Relaxed structures from a DFT study of the asymmetric 34.3° tilt grain boundary about [110], (-6 6 5)/(1 -1 -3) in CsCl-type RuAl

They can include metastable forms and reference structures, such as a clean host or a free molecule. Learned potentials proposed many of the starting structures, and made any amorphous part.

A form of the boundary (162 Al and 162 Ru atoms), relaxed in r2SCAN:
324
Lattice="4.2186 0 0.0009 2.1093 20.881 -0.003 2.0959 -1.0653 49.5665" pbc="T T T"
Al 0 0 0
Ru 2.109 8.614 0.163
Al 4.218 17.214 0.284
Ru 4.219 4.961 0.477
Al 2.109 13.555 0.592
Ru 2.109 1.297 0.763
Al 4.218 9.905 0.907
Ru 2.109 18.508 1.042
Al 2.109 6.254 1.238
Ru 4.218 14.847 1.34
Al 4.218 2.593 1.519
Ru 2.108 11.193 1.668
Al 4.218 19.802 1.797
Ru 4.218 7.542 1.982
Al 2.109 16.139 2.093
Ru 2.108 3.889 2.291
Al 4.217 12.486 2.409
Ru 4.218 0.221 2.562
Al 2.108 8.829 2.737
Ru 4.218 17.431 2.853
Al 4.217 5.186 3.056
Ru 2.108 13.774 3.165
Al 2.108 1.518 3.326
Ru 4.217 10.126 3.481
Al 2.109 18.724 3.596
Ru 2.108 6.467 3.821
Al 4.217 15.063 3.906
Ru 4.218 2.82 4.082
Al 2.108 11.408 4.244
Ru 4.218 20.025 4.354
Al 4.217 7.763 4.546
Ru 2.108 16.352 4.665
Al 2.108 4.113 4.878
Ru 4.217 12.703 4.984
Al 4.217 0.444 5.12
Ru 2.108 9.043 5.312
Al 4.217 17.649 5.416
Ru 4.217 5.408 5.642
Al 2.108 13.983 5.746
Ru 2.108 1.741 5.885
Al 4.217 10.342 6.057
Ru 6.327 18.946 6.142
Al 2.108 6.689 6.436
Ru 4.218 15.274 6.472
Al 4.217 3.039 6.628
Ru 2.108 11.623 6.813
Al 4.217 20.241 6.902
Ru 4.218 7.97 7.103
Al 2.108 16.572 7.235
Ru 2.108 4.343 7.482
Al 4.217 12.917 7.571
Ru 4.217 0.666 7.672
Al 2.108 9.271 7.884
Ru 4.217 17.86 7.966
Al 4.217 5.676 8.28
Ru 2.108 14.209 8.313
Al 2.108 1.948 8.465
Ru 4.217 10.544 8.636
Al 6.327 19.15 8.663
Al 4.218 15.508 9.032
Ru 2.108 6.958 9.061
Ru 4.218 3.269 9.157
Al 2.108 11.823 9.355
Ru 4.217 20.431 9.447
Al 4.217 8.198 9.58
Ru 6.327 16.788 9.812
Al 2.109 4.673 10.066
Al 4.218 0.904 10.23
Ru 4.217 13.177 10.16
Al 4.218 18.072 10.541
Ru 2.107 9.373 10.652
Al 2.108 14.452 10.931
Ru 2.108 2.194 11.033
Al 4.217 10.873 11.138
Ru 4.219 6.085 11.265
Ru 6.327 19.355 11.253
Al 4.217 3.562 11.53
Ru 4.217 15.738 11.625
Al 2.109 -0.125 11.837
Ru 2.107 12.054 11.876
Al 4.218 8.496 12.166
Al 6.327 17.071 12.345
Ru 2.108 4.317 12.629
Al 4.217 13.404 12.749
Al 2.109 6.826 12.847
Ru 2.109 9.509 13.274
Ru 6.328 20.565 13.274
Ru 4.219 18.606 13.427
Ru 4.22 2.149 13.503
Al 4.218 4.912 13.927
Ru 2.109 14.603 13.898
Al 4.218 16.131 13.896
Al 2.109 11.922 14.206
Ru 4.218 7.432 14.297
Ru 2.109 0.297 14.455
Al 2.11 2.96 14.812
Al 4.218 9.959 14.841
Al 6.328 16.947 15.094
Ru 2.108 5.551 15.238
Ru 4.218 12.607 15.262
Ru 6.327 19.382 15.334
Al 2.109 8.084 15.643
Al 4.218 1.075 15.867
Al 4.217 14.925 16.048
Ru 4.218 3.594 16.152
Ru 2.109 10.583 16.196
Ru 4.218 17.537 16.192
Al 4.218 6.128 16.595
Al 2.109 13.092 16.721
Al 4.218 20.03 16.756
Ru 2.109 1.692 17.092
Ru 4.218 8.647 17.052
Ru 6.327 15.593 17.173
Al 2.109 4.235 17.494
Al 4.218 11.175 17.543
Al 6.327 18.107 17.674
Ru 4.217 -0.237 18.038
Ru 2.108 6.765 17.95
Ru 4.218 13.665 18.115
Al 2.108 9.279 18.429
Al 4.217 2.321 18.45
Al 4.217 16.226 18.529
Ru 4.217 4.855 18.864
Ru 2.108 11.79 18.946
Ru 4.217 18.742 18.969
Al 4.217 7.381 19.317
Al 2.108 0.416 19.374
Al 6.326 14.319 19.431
Ru 2.108 2.962 19.779
Ru 4.217 9.897 19.803
Ru 6.326 16.844 19.883
Al 2.108 5.488 20.218
Al 4.217 12.411 20.325
Al 6.326 19.391 20.303
Ru 4.217 1.051 20.711
Ru 2.107 8.009 20.689
Ru 4.218 14.95 20.777
Al 4.217 3.585 21.134
Al 2.108 10.53 21.177
Al 4.217 17.485 21.22
Ru 4.217 6.117 21.581
Ru 4.217 20.026 21.641
Ru 6.327 13.055 21.671
Al 2.108 1.684 22.05
Al 4.217 8.64 22.052
Al 6.326 15.588 22.124
Ru 2.108 4.217 22.489
Ru 4.217 11.16 22.547
Ru 6.326 18.124 22.56
Al 2.108 6.744 22.942
Al 4.217 -0.217 22.976
Al 4.217 13.691 23.018
Ru 4.217 2.316 23.404
Ru 2.108 9.27 23.418
Ru 4.217 16.221 23.472
Al 4.217 4.85 23.837
Al 6.327 11.795 23.906
Al 4.217 18.759 23.899
Ru 2.108 0.415 24.322
Ru 4.217 7.377 24.301
Ru 6.326 14.327 24.371
Al 2.107 2.95 24.747
Al 4.217 9.904 24.783
Al 6.327 16.858 24.819
Ru 2.109 5.481 25.195
Ru 6.326 19.393 25.244
Ru 4.217 12.43 25.265
Al 4.218 1.048 25.667
Al 2.108 8.012 25.66
Al 4.217 14.957 25.729
Ru 4.217 3.586 26.094
Ru 6.327 10.538 26.148
Ru 4.217 17.491 26.162
Al 4.218 6.117 26.548
Al 6.327 13.064 26.624
Al 4.217 20.025 26.59
Ru 2.108 1.683 27.006
Ru 4.217 8.647 27.018
Ru 6.326 15.591 27.077
Al 2.108 4.22 27.442
Al 4.218 11.167 27.514
Al 6.327 18.124 27.516
Ru 4.217 -0.218 27.925
Ru 2.108 6.752 27.895
Ru 4.218 13.691 27.985
Al 4.218 2.323 28.346
Al 6.327 9.277 28.388
Al 4.217 16.223 28.432
Ru 4.217 4.857 28.789
Ru 6.327 11.799 28.877
Ru 4.217 18.757 28.855
Al 4.217 7.397 29.241
Al 2.108 0.416 29.263
Al 6.327 14.319 29.347
Ru 2.108 2.963 29.683
Ru 4.217 9.911 29.763
Ru 6.327 16.845 29.787
Al 2.108 5.488 30.135
Al 4.218 12.427 30.249
Al 6.326 19.391 30.192
Ru 4.217 1.065 30.597
Ru 6.326 8.018 30.62
Ru 4.217 14.953 30.702
Al 4.217 3.582 31.037
Al 6.326 10.529 31.137
Al 4.217 17.487 31.115
Ru 4.217 6.142 31.451
Ru 4.217 20.044 31.528
Ru 6.326 13.043 31.616
Al 2.107 1.701 31.892
Al 4.217 8.632 32.023
Al 6.326 15.573 32.072
Ru 2.108 4.215 32.393
Ru 4.216 11.161 32.514
Ru 6.325 18.115 32.473
Al 4.216 -0.222 32.81
Al 6.326 6.716 32.845
Al 4.217 13.679 32.97
Ru 4.216 2.27 33.374
Ru 6.326 9.225 33.37
Ru 4.216 16.214 33.414
Al 4.217 4.882 33.518
Al 4.216 18.732 33.699
Al 6.326 11.724 33.923
Ru 2.107 0.425 34.232
Ru 4.216 7.2 34.304
Ru 6.326 14.256 34.328
Al 2.107 2.861 34.472
Al 4.216 9.848 34.724
Al 6.325 16.848 34.754
Ru 6.325 19.51 35.111
Ru 4.216 12.375 35.269
Al 6.325 7.885 35.36
Al 4.217 14.896 35.639
Al 4.216 3.677 35.67
Ru 6.325 5.205 35.668
Ru 4.216 1.202 36.139
Ru 4.215 17.658 36.063
Ru 2.107 -0.758 36.292
Ru 6.325 10.299 36.292
Al 6.325 12.981 36.719
Al 4.217 6.403 36.816
Ru 6.326 15.491 36.937
Al 2.107 2.736 37.221
Al 4.216 11.312 37.4
Ru 6.327 7.754 37.689
Al 6.326 19.932 37.729
Ru 4.217 4.07 37.941
Al 4.217 16.246 38.035
Ru 2.107 0.452 38.312
Ru 4.215 13.722 38.301
Al 4.218 8.935 38.428
Ru 6.326 17.614 38.533
Al 6.326 5.356 38.635
Ru 6.327 10.435 38.914
Al 4.216 1.735 39.025
Al 4.217 18.904 39.336
Ru 4.217 6.63 39.405
Al 6.326 15.135 39.5
Ru 2.107 3.019 39.753
Al 4.217 11.61 39.986
Ru 4.217 -0.623 40.119
Al 6.326 7.985 40.211
Ru 4.217 16.539 40.409
Al 4.217 4.3 40.534
Ru 6.327 12.85 40.505
Al 2.108 0.658 40.903
Ru 4.217 9.264 40.93
Al 6.326 17.86 41.1
Ru 6.326 5.599 41.253
Al 4.217 14.132 41.286
Ru 4.217 1.947 41.599
Al 6.326 10.537 41.681
Ru 4.217 19.142 41.894
Al 4.217 6.891 41.995
Ru 6.326 15.464 42.083
Al 6.326 3.236 42.331
Ru 4.217 11.837 42.463
Al 4.217 -0.433 42.663
Ru 6.326 8.184 42.753
Al 4.217 16.769 42.938
Ru 4.217 4.533 43.094
Al 6.326 13.119 43.129
Ru 2.108 0.862 43.424
Al 4.217 9.466 43.509
Ru 6.327 18.067 43.681
Al 6.326 5.825 43.82
Ru 4.217 14.399 43.924
Al 4.217 2.159 44.15
Ru 6.326 10.765 44.254
Al 4.217 19.364 44.445
Ru 4.217 7.105 44.582
Al 6.326 15.695 44.688
Ru 6.326 3.456 44.901
Al 4.217 12.045 45.02
Ru 4.217 -0.218 45.212
Al 6.326 8.4 45.322
Ru 4.217 16.988 45.484
Al 4.217 4.745 45.66
Ru 6.326 13.341 45.745
Al 6.326 1.083 45.97
Ru 4.217 9.682 46.085
Al 6.326 18.289 46.24
Ru 6.326 6.034 46.401
Al 4.217 14.621 46.51
Ru 4.216 2.377 46.712
Al 6.326 10.979 46.829
Ru 4.216 19.586 47.004
Al 4.217 7.321 47.157
Ru 6.326 15.919 47.275
Al 6.326 3.669 47.473
Ru 4.216 12.266 47.584
Al 4.216 0.005 47.768
Ru 6.326 8.615 47.898
Al 4.216 17.215 48.047
Ru 4.216 4.961 48.226
Al 6.325 13.554 48.328
Ru 6.326 1.3 48.524
Al 4.216 9.903 48.659
Ru 6.325 18.511 48.802
Al 6.325 6.252 48.974
Ru 4.216 14.847 49.089
Al 4.216 2.594 49.282
Ru 6.325 11.193 49.402

A form of the boundary (168 Al and 168 Ru atoms), relaxed in r2SCAN:
336
Lattice="4.2186 0 0.0006 2.1093 20.881 0.0063 2.0874 8.4581 51.339" pbc="T T T"
Al 2.109 0 0
Ru 4.219 8.612 0.135
Al 2.109 17.222 0.329
Ru 2.109 4.951 0.427
Al 4.218 13.566 0.631
Ru 4.218 1.291 0.748
Al 2.11 9.903 0.902
Ru 4.219 18.512 1.072
Al 4.218 6.244 1.178
Ru 2.109 14.856 1.394
Al 2.109 2.583 1.491
Ru 4.218 11.2 1.672
Al 2.109 19.801 1.82
Ru 2.109 7.537 1.942
Al 4.218 16.151 2.145
Ru 4.218 3.875 2.242
Al 2.109 12.497 2.44
Ru 4.218 21.094 2.564
Al 4.218 8.833 2.707
Ru 2.109 17.436 2.903
Al 2.109 5.167 2.995
Ru 4.218 13.79 3.212
Al 4.218 1.505 3.311
Ru 2.108 10.132 3.471
Al 4.218 18.726 3.635
Ru 4.218 6.461 3.744
Al 2.109 15.08 3.976
Ru 2.108 2.798 4.051
Al 4.218 11.426 4.239
Ru 6.328 20.017 4.387
Al 2.109 7.761 4.501
Ru 4.218 16.363 4.726
Al 4.218 4.089 4.809
Ru 2.109 12.725 5.022
Al 4.218 21.309 5.126
Ru 4.218 9.061 5.271
Al 2.109 17.651 5.481
Ru 2.108 5.389 5.556
Al 4.218 14.017 5.812
Ru 4.218 1.715 5.872
Al 2.109 10.351 6.046
Ru 4.218 18.942 6.196
Al 4.218 6.677 6.293
Al 2.108 3.018 6.591
Ru 2.109 15.294 6.569
Ru 4.219 11.655 6.803
Al 6.327 20.218 6.968
Ru 2.109 7.969 7.051
Al 4.218 16.588 7.311
Ru 4.218 4.309 7.384
Al 2.11 12.951 7.625
Ru 4.217 21.531 7.679
Al 4.219 9.289 7.853
Ru 2.109 17.836 8.063
Al 2.109 5.615 8.155
Al 4.217 1.92 8.441
Ru 4.219 14.254 8.423
Ru 2.11 10.574 8.609
Al 4.218 19.148 8.723
Ru 4.218 6.886 8.843
Ru 2.108 3.249 9.119
Al 2.109 15.518 9.24
Al 4.219 11.885 9.339
Al 2.109 8.209 9.534
Ru 6.326 20.424 9.544
Al 4.217 4.568 9.947
Ru 4.218 16.776 9.922
Ru 2.109 13.2 10.24
Al 4.216 21.792 10.23
Ru 4.22 9.548 10.496
Al 2.108 18.052 10.664
Ru 4.215 2.155 10.987
Ru 2.108 5.931 11.104
Al 4.217 7.238 11.131
Al 2.111 10.844 11.148
Al 4.218 14.486 11.122
Ru 4.217 19.417 11.255
Al 2.106 3.448 11.51
Ru 4.22 12.02 11.883
Ru 2.108 15.762 12.025
Al 6.325 20.804 12.027
Al 2.104 8.382 12.253
Al 4.216 17.179 12.329
Ru 4.215 4.18 12.611
Al 2.107 13.298 12.824
Ru 4.212 9.089 13.347
Ru 4.212 22.722 13.338
Al 4.207 6.471 13.431
Al 4.214 20.178 13.477
Ru 6.323 18.263 13.647
Al 2.103 4.531 14.028
Ru 4.214 14.138 14.085
Al 4.209 11.519 14.169
Ru 2.099 7.129 14.437
Ru 6.322 20.91 14.557
Al 4.212 2.602 14.715
Ru 4.212 16.552 14.656
Al 2.102 9.645 14.89
Ru 2.101 12.261 15.231
Ru 4.211 5.137 15.408
Ru 4.213 18.941 15.449
Al 2.104 14.778 15.528
Al 4.21 7.76 15.798
Al 4.213 21.631 15.805
Ru 6.321 17.245 16.043
Ru 2.102 3.248 16.197
Ru 4.211 10.266 16.213
Al 4.211 12.84 16.597
Al 2.102 5.814 16.696
Al 6.322 19.732 16.76
Ru 4.213 15.36 16.991
Ru 2.101 8.36 17.13
Ru 6.321 22.281 17.109
Al 2.102 10.924 17.528
Al 4.211 3.894 17.608
Al 4.211 17.81 17.66
Ru 2.102 13.477 17.917
Ru 4.211 6.452 18.036
Ru 4.212 20.357 18.046
Al 2.103 15.942 18.425
Al 4.21 8.995 18.468
Al 4.211 22.891 18.481
Ru 2.102 4.538 18.93
Ru 4.212 11.538 18.873
Ru 6.32 18.45 18.926
Al 4.21 14.042 19.315
Al 2.102 7.089 19.371
Al 6.321 21.003 19.38
Ru 2.101 9.633 19.797
Ru 4.212 16.54 19.808
Ru 6.32 23.529 19.84
Al 2.102 12.171 20.204
Al 4.211 5.187 20.278
Al 4.21 19.089 20.287
Ru 4.211 7.725 20.718
Ru 2.101 14.67 20.687
Ru 4.211 21.631 20.732
Al 4.21 10.262 21.135
Al 6.32 17.193 21.166
Al 4.211 24.164 21.184
Ru 2.102 5.821 21.619
Ru 4.211 12.782 21.592
Ru 6.319 19.726 21.623
Al 2.102 8.363 22.051
Al 4.21 15.3 22.06
Al 6.32 22.257 22.086
Ru 4.212 3.915 22.53
Ru 2.101 10.899 22.489
Ru 4.21 17.826 22.523
Al 2.102 13.419 22.949
Al 4.211 6.453 22.965
Al 4.21 20.36 22.979
Ru 4.211 8.994 23.398
Ru 6.32 15.939 23.417
Ru 4.211 22.898 23.434
Al 2.102 4.555 23.871
Al 4.211 11.519 23.85
Al 6.32 18.467 23.875
Ru 2.102 7.094 24.303
Ru 4.211 14.045 24.312
Ru 6.32 20.997 24.335
Al 2.102 9.625 24.747
Al 4.211 16.572 24.772
Al 6.32 23.529 24.78
Ru 4.212 5.186 25.214
Ru 2.102 12.151 25.205
Ru 4.211 19.101 25.234
Al 4.211 7.723 25.653
Al 2.102 14.677 25.668
Al 4.211 21.631 25.684
Ru 4.211 10.253 26.102
Ru 6.321 17.203 26.131
Ru 4.211 24.168 26.122
Al 2.102 5.825 26.556
Al 4.211 12.782 26.564
Al 6.321 19.729 26.589
Ru 2.102 8.357 27.001
Ru 4.211 15.309 27.024
Ru 6.321 22.26 27.033
Al 2.103 10.886 27.461
Al 4.212 17.834 27.486
Al 6.32 24.799 27.465
Ru 4.211 6.456 27.903
Ru 2.103 13.414 27.919
Ru 4.211 20.36 27.938
Al 4.212 8.994 28.357
Al 6.321 15.935 28.387
Al 4.212 22.901 28.371
Ru 4.212 11.527 28.813
Ru 6.321 18.455 28.847
Ru 4.211 25.439 28.806
Al 2.102 7.097 29.251
Al 4.212 14.054 29.276
Al 6.321 20.991 29.285
Ru 2.103 9.627 29.713
Ru 4.211 16.572 29.744
Ru 6.321 23.533 29.718
Al 4.212 5.189 30.153
Al 2.103 12.161 30.17
Al 4.212 19.092 30.201
Ru 4.211 7.723 30.604
Ru 6.321 14.684 30.649
Ru 4.211 21.629 30.618
Al 4.213 10.265 31.05
Al 6.321 17.182 31.133
Al 4.212 24.167 31.059
Ru 2.102 5.825 31.497
Ru 4.211 12.814 31.528
Ru 6.321 19.72 31.539
Al 2.102 8.351 31.956
Al 4.212 15.312 32.021
Al 6.321 22.264 31.965
Ru 2.103 10.904 32.41
Ru 6.321 24.815 32.406
Ru 4.211 17.815 32.463
Al 4.211 6.463 32.856
Al 6.32 13.412 32.911
Al 4.212 20.359 32.868
Ru 4.21 8.997 33.29
Ru 4.212 22.902 33.3
Ru 6.321 15.877 33.419
Al 4.211 11.544 33.676
Al 4.212 25.46 33.728
Al 6.321 18.43 33.808
Ru 2.101 7.073 34.227
Ru 6.322 20.994 34.206
Ru 4.21 13.994 34.345
Al 2.101 9.621 34.576
Al 6.321 23.539 34.64
Al 4.212 16.514 34.74
Ru 4.212 19.088 35.123
Ru 6.32 26.106 35.139
Ru 2.102 12.108 35.294
Al 4.21 7.723 35.532
Al 4.213 21.593 35.539
Al 6.318 14.576 35.809
Ru 4.21 10.413 35.887
Ru 4.211 24.217 35.929
Ru 6.322 17.093 36.105
Al 6.32 19.708 36.446
Al 4.211 26.752 36.621
Ru 4.21 12.802 36.681
Ru 2.1 8.443 36.779
Ru 6.323 22.225 36.899
Al 4.213 17.834 37.168
Ru 4.208 15.216 37.252
Al 6.319 24.823 37.308
Ru 2.099 11.091 37.689
Al 4.209 9.176 37.859
Al 4.216 22.883 37.905
Ru 4.21 6.631 37.998
Ru 4.21 20.265 37.989
Al 6.315 16.056 38.512
Ru 4.208 25.174 38.726
Al 4.206 12.174 39.008
Al 6.318 20.972 39.083
Al 2.098 8.55 39.31
Ru 6.314 13.592 39.311
Ru 4.203 17.333 39.453
Al 6.317 25.905 39.827
Ru 4.206 9.937 40.081
Al 4.205 14.868 40.214
Al 6.312 18.51 40.189
Al 4.206 22.116 40.205
Ru 6.315 23.423 40.232
Ru 4.207 27.199 40.349
Al 6.315 11.302 40.672
Ru 4.203 19.805 40.841
Al 4.207 7.562 41.106
Ru 6.313 16.154 41.096
Ru 4.205 12.578 41.415
Al 4.206 24.786 41.389
Ru 2.096 8.93 41.792
Al 6.313 21.144 41.803
Al 4.204 17.469 41.998
Al 6.313 13.836 42.097
Ru 6.315 26.105 42.218
Ru 4.204 22.468 42.494
Al 4.205 10.206 42.613
Ru 6.313 18.78 42.728
Ru 4.203 15.1 42.914
Al 4.206 27.434 42.895
Al 6.314 23.739 43.182
Ru 6.314 11.518 43.273
Al 4.204 20.065 43.484
Ru 4.205 7.823 43.657
Al 6.313 16.403 43.712
Al 4.204 12.766 44.025
Ru 4.205 25.045 43.953
Ru 6.314 21.385 44.285
Al 2.096 9.136 44.369
Ru 4.204 17.699 44.534
Al 6.314 26.336 44.745
Ru 6.313 14.06 44.767
Al 4.205 22.676 45.044
Ru 4.205 10.411 45.141
Al 6.313 19.002 45.29
Al 4.204 15.336 45.524
Ru 4.205 27.639 45.465
Ru 6.314 23.965 45.78
Al 6.314 11.703 45.856
Ru 4.204 20.293 46.065
Al 4.205 8.045 46.211
Ru 6.314 16.629 46.314
Al 4.205 25.265 46.527
Ru 4.204 12.991 46.61
Al 6.314 21.593 46.835
Ru 2.095 9.337 46.949
Al 4.205 17.928 47.097
Ru 6.314 26.555 47.286
Al 6.314 14.274 47.36
Ru 4.205 22.892 47.593
Al 4.204 10.628 47.701
Ru 6.314 19.222 47.865
Al 4.205 27.849 48.026
Ru 4.204 15.564 48.125
Al 6.314 24.187 48.342
Ru 6.313 11.918 48.434
Al 4.205 20.521 48.63
Ru 4.204 8.259 48.772
Al 6.314 16.857 48.896
Ru 4.204 25.478 49.094
Al 4.204 13.203 49.191
Ru 6.314 21.817 49.394
Al 6.313 9.553 49.516
Ru 4.204 18.153 49.665
Al 6.314 26.771 49.846
Ru 6.314 14.498 49.942
Al 4.204 23.11 50.158
Ru 4.204 10.841 50.265
Al 6.313 19.45 50.434
Ru 4.204 28.063 50.588
Al 4.205 15.787 50.705
Ru 6.313 24.403 50.91
Al 6.313 12.132 51.007
Ru 4.203 20.742 51.201
